Crystal record: Hf2OBr5 (I4/mmm)

Hf2OBr5 was derived from Ti2OF5 (Imm2; itself a constructed crystal) by replacing Ti by Hf, then replacing F by Br.

Method
VASP relaxed the cell in r2SCAN, with PBE PAW potentials (O, Br, Hf_pv), a 520 eV cutoff, Gaussian smearing of 0.1 eV. That geometry also served for the hybrid HSE06 (VASP). A copy was also relaxed with PBEsol (VASP).

Computing times, on virtual CPUs of a shared Intel Xeon server
Method | k-points | One run
r2SCAN (VASP) | 8×8×8 | 4.3 min on 16 CPUs
PBEsol (VASP) | 8×8×8 | 2.9 min on 6 CPUs
SCAN+rVV10 (VASP) | 8×8×8 | 12 min on 4 CPUs
HSE06 (VASP) | 6×6×6 | 19 min on 16 CPUs
One run is the wall time to compute the 8-atom cell from scratch, at fixed geometry with those k-points, plus any analysis of its bands, orbitals and charges, which differs between methods. HSE06 (VASP) takes its exact exchange from every second k-point along each axis.

A machine-learned potential finds that this structure, once disturbed, distorts and gains at least 64 meV per atom. The formation energy's elemental references include the Br2 molecule. HSE06 tends to make a metal's bands too wide and its moments too large, so a GGA is often nearer to measurement. The density of states is a broadened average over interpolated bands, and can be 20% or more from the value at the Fermi level itself.

Structure
The crystal is tetragonal (I4/mmm). Its primitive cell in JSON:
{"lattice_angstrom": [[-3.7183, 4.606, 3.7183], [3.7183, -4.606, 3.7183], [3.7183, 4.606, -3.7183]], "species": ["O", "Br", "Br", "Br", "Br", "Br", "Hf", "Hf"], "fractional": [[0.0006, 0.0006, 0.0], [0.5006, 0.0006, 0.5], [0.0006, 0.5006, 0.0], [0.5006, 0.0006, 0.0], [0.0006, 0.0006, 0.5], [0.5006, 0.5006, 0.5], [0.7905, 0.0006, 0.7899], [0.2106, 0.0006, 0.2101]]}

Properties
Property | Method and value
Formation energy (eV/atom) | r2SCAN gives −1.834, PBEsol gives −1.674
Volume per atom (Å³) | r2SCAN gives 31.84, PBEsol gives 31.19
Density of states at E_F (states/eV per atom) | r2SCAN gives 0.34, HSE06 gives 0.26, PBEsol gives 0.33

It has no band gap in r2SCAN, and the states at the Fermi level are mainly Hf d. It has none in HSE06 either.

Stability
At 0 K, the machine-learned potential SevenNet-l3i5 finds it unstable, with imaginary vibration at the zone centre (down to 63i cm⁻¹).